Relaxed surfaces of CdTe5Be4 (I-4m2)

Miller indices refer to the conventional cell with roughly a = 4.1 Å, c = 29.7 Å. A slab's termination, or an adsorbate's site, needn't be the most stable one. Unless it was free, the lattice is the bulk crystal's, which may come from another functional.

A (1 1 10) slab (20 Be, 5 Cd and 25 Te atoms), relaxed in r2SCAN+rVV10:
50
Lattice="5.7613 0 0 0 20.6544 0 0 0 23.204" pbc="T T F"
Te 1.711 0.215 6.81
Te 1.173 5.104 7.319
Te 1.494 16.872 7.402
Te 1.394 8.969 7.514
Te 1.426 12.915 7.548
Cd 2.512 2.724 7.64
Be 2.667 18.915 7.819
Be 2.494 6.944 8.061
Be 2.609 14.896 8.096
Be 2.556 10.93 8.161
Cd 0.258 0.628 9.18
Te 4.533 18.917 9.277
Be 0.059 4.933 9.498
Be 0.138 16.886 9.459
Te 4.431 2.918 9.606
Te 4.341 6.91 9.584
Be 0.041 8.904 9.565
Be 0.097 12.902 9.616
Te 4.441 14.904 9.61
Te 4.4 10.913 9.656
Te 1.505 4.874 11.538
Te 1.534 16.876 11.513
Be 2.986 2.866 11.595
Be 2.914 6.891 11.581
Te 1.453 8.885 11.602
Be 2.914 10.878 11.623
Be 2.986 14.903 11.609
Cd 3.042 19.212 11.602
Te 1.534 0.893 11.691
Te 1.505 12.895 11.666
Te 4.4 6.856 13.548
Te 4.441 2.865 13.594
Be 0.097 4.868 13.588
Be 0.041 8.866 13.639
Te 4.341 10.859 13.62
Te 4.431 14.851 13.598
Be 0.138 0.884 13.745
Be 0.059 12.837 13.706
Te 4.533 19.507 13.927
Cd 0.258 17.141 14.024
Be 2.556 6.839 15.043
Be 2.609 2.874 15.108
Be 2.494 10.826 15.143
Be 2.667 19.509 15.385
Cd 2.512 15.045 15.564
Te 1.426 4.854 15.656
Te 1.394 8.8 15.69
Te 1.494 0.897 15.802
Te 1.173 12.665 15.885
Te 1.711 17.554 16.394

A (100) slab (24 Be, 6 Cd and 30 Te atoms), relaxed in r2SCAN+rVV10:
60
Lattice="4.0739 0 0 0 29.6074 0 0 0 24.5647" pbc="T T F"
Te 2.037 12.84 6.821
Te 2.037 2.121 6.907
Te 2.037 24.813 7.037
Te 2.037 7.547 7.148
Te 2.037 19.35 7.19
Cd 0 0.434 7.54
Be 0 6.445 7.749
Be 0 11.872 7.655
Be 0 23.757 7.709
Be 0 18.259 7.82
Te 0 27.66 8.919
Cd 2.037 14.578 9.016
Be 2.037 26.269 9.011
Be 2.037 3.213 9.072
Te 0 4.611 9.25
Be 2.037 8.792 9.258
Be 2.037 20.643 9.275
Te 0 22.033 9.332
Te 0 10.187 9.357
Te 0 16.468 9.374
Te 2.037 1.774 11.08
Cd 0 29.468 11.098
Te 2.037 24.974 11.153
Be 0 5.973 11.297
Te 2.037 7.382 11.289
Te 2.037 12.923 11.312
Te 2.037 19.279 11.331
Be 0 23.564 11.257
Be 0 11.562 11.399
Be 0 17.868 11.416
Be 2.037 3.065 13.149
Te 0 4.475 13.233
Be 2.037 26.365 13.165
Be 2.037 8.76 13.308
Be 2.037 20.777 13.268
Te 0 22.186 13.276
Te 0 27.727 13.252
Te 0 10.17 13.412
Cd 2.037 14.665 13.467
Te 0 16.578 13.485
Te 2.037 1.664 15.191
Te 2.037 7.23 15.232
Te 2.037 24.991 15.208
Be 0 5.839 15.29
Te 2.037 19.415 15.314
Be 0 23.596 15.306
Be 0 18.016 15.493
Cd 0 29.382 15.548
Be 0 11.465 15.553
Te 2.037 12.857 15.645
Be 2.037 3.455 16.745
Be 2.037 21.249 16.816
Be 2.037 8.953 16.856
Be 2.037 26.676 16.909
Cd 2.037 15.237 17.025
Te 0 4.546 17.374
Te 0 22.351 17.416
Te 0 10.009 17.527
Te 0 16.925 17.657
Te 0 27.644 17.743

A (101) slab (12 Be, 3 Cd and 15 Te atoms), relaxed in r2SCAN+rVV10 with the first 10 atoms held:
30
Lattice="4.0739 0 0 -2.0369 14.9432 0 0 0 25.7886" pbc="T T F"
Be 2.037 2.378 11.226
Te 0 3.757 11.416
Be 2.037 7.871 11.982
Te 0 9.243 12.17
Cd 2.037 13.833 12.802
Te 2.037 0.758 13.059
Be 0 4.851 13.622
Te 2.037 6.222 13.811
Be 0 10.343 14.378
Te 2.037 11.687 14.563
Te 0 4.506 7.255
Be 2.037 3.361 7.656
Te 0 9.806 7.987
Be 2.037 8.657 8.466
Te 2.037 1.36 8.939
Cd 2.037 14.494 9.118
Be 0 5.385 9.589
Te 2.037 6.726 9.821
Be 0 10.789 10.245
Te 2.037 12.173 10.433
Be 2.037 1.713 15.376
Te 0 3.141 15.38
Be 2.037 7.331 16.059
Te 0 8.71 16.179
Cd 2.037 13.324 16.998
Be 0 4.729 17.148
Te 2.037 0.241 17.225
Te 2.037 5.73 17.901
Be 0 10.303 18.01
Te 2.037 11.171 18.879

A (118) slab (40 Be, 10 Cd and 50 Te atoms), relaxed in r2SCAN+rVV10 with the first 38 atoms held:
100
Lattice="11.5226 0 0 2.8807 18.7595 0 0 0 25.7894" pbc="T T F"
Be 5.761 11.123 10.908
Be 11.523 11.123 10.908
Te 4.321 9.145 11.194
Te 10.082 9.145 11.194
Be 5.761 7.163 11.476
Be 11.523 7.163 11.476
Te 4.321 0.462 11.736
Te 10.082 0.462 11.736
Cd 5.761 2.835 11.758
Cd 11.523 2.835 11.758
Te 4.321 5.208 11.78
Te 10.082 5.208 11.78
Be 2.881 17.267 12.04
Be 8.642 17.267 12.04
Te 7.202 15.284 12.322
Te 12.963 15.284 12.322
Be 2.881 13.307 12.608
Be 8.642 13.307 12.608
Te 7.202 11.33 12.895
Te 12.963 11.33 12.895
Be 2.881 9.354 13.181
Be 8.642 9.354 13.181
Te 1.44 7.376 13.467
Te 7.202 7.376 13.467
Be 2.881 5.393 13.749
Be 8.642 5.393 13.749
Cd 2.881 1.066 14.031
Cd 8.642 1.066 14.031
Te 4.321 17.453 14.01
Te 10.082 17.453 14.01
Te 1.44 3.439 14.053
Te 7.202 3.439 14.053
Be 5.761 15.498 14.313
Be 11.523 15.498 14.313
Te 4.321 13.515 14.595
Te 10.082 13.515 14.595
Be 5.761 11.537 14.881
Be 11.523 11.537 14.881
Te 4.216 3.874 6.949
Te 10.531 4.102 6.898
Te 4.279 0.021 7.715
Te 10.03 0.028 7.707
Cd 5.795 5.799 7.738
Be 11.173 2.135 7.944
Be 5.412 2.09 8.054
Te 7.126 14.838 8.259
Te 12.891 14.82 8.279
Be 8.279 16.887 8.596
Be 14.014 16.895 8.598
Te 7.074 10.94 8.795
Te 12.863 10.903 8.856
Cd 9.205 4.622 9.167
Be 2.486 12.942 9.183
Be 8.255 12.969 9.152
Te 1.136 7.065 9.278
Te 7.316 2.399 9.445
Cd 2.763 4.808 9.375
Te 1.521 2.277 9.48
Te 7.33 6.98 9.543
Be 8.309 9.156 9.62
Be 2.904 0.291 9.746
Be 8.662 0.332 9.712
Be 2.428 8.981 9.712
Te 4.356 17.058 10.076
Te 10.121 17.083 10.076
Be 5.787 15.075 10.308
Be 11.534 15.08 10.301
Te 10.099 13.104 10.647
Te 4.351 13.104 10.654
Te 4.336 9.563 15.144
Te 10.114 9.55 15.135
Be 5.771 7.591 15.486
Be 11.55 7.574 15.483
Te 4.353 5.602 15.718
Te 10.124 5.58 15.709
Be 5.785 3.609 16.043
Be 11.543 3.567 16.076
Be 8.19 13.677 16.078
Be 2.549 13.502 16.17
Te 13.089 15.68 16.25
Te 10.195 1.503 16.346
Te 4.403 1.623 16.31
Cd 8.519 17.848 16.409
Te 6.895 15.592 16.515
Be 2.489 9.689 16.638
Be 8.252 9.719 16.606
Cd 3.436 18.034 16.621
Te 7.103 11.755 16.934
Te 12.833 11.721 16.995
Be 2.492 5.751 17.199
Be 8.278 5.785 17.186
Te 1.362 7.82 17.53
Te 7.133 7.842 17.512
Be 8.291 1.818 17.736
Be 2.531 1.756 17.843
Cd 11.556 16.871 18.048
Te 1.387 3.861 18.084
Te 7.162 3.89 18.07
Te 7.094 0.034 18.839
Te 4.775 18.546 18.885
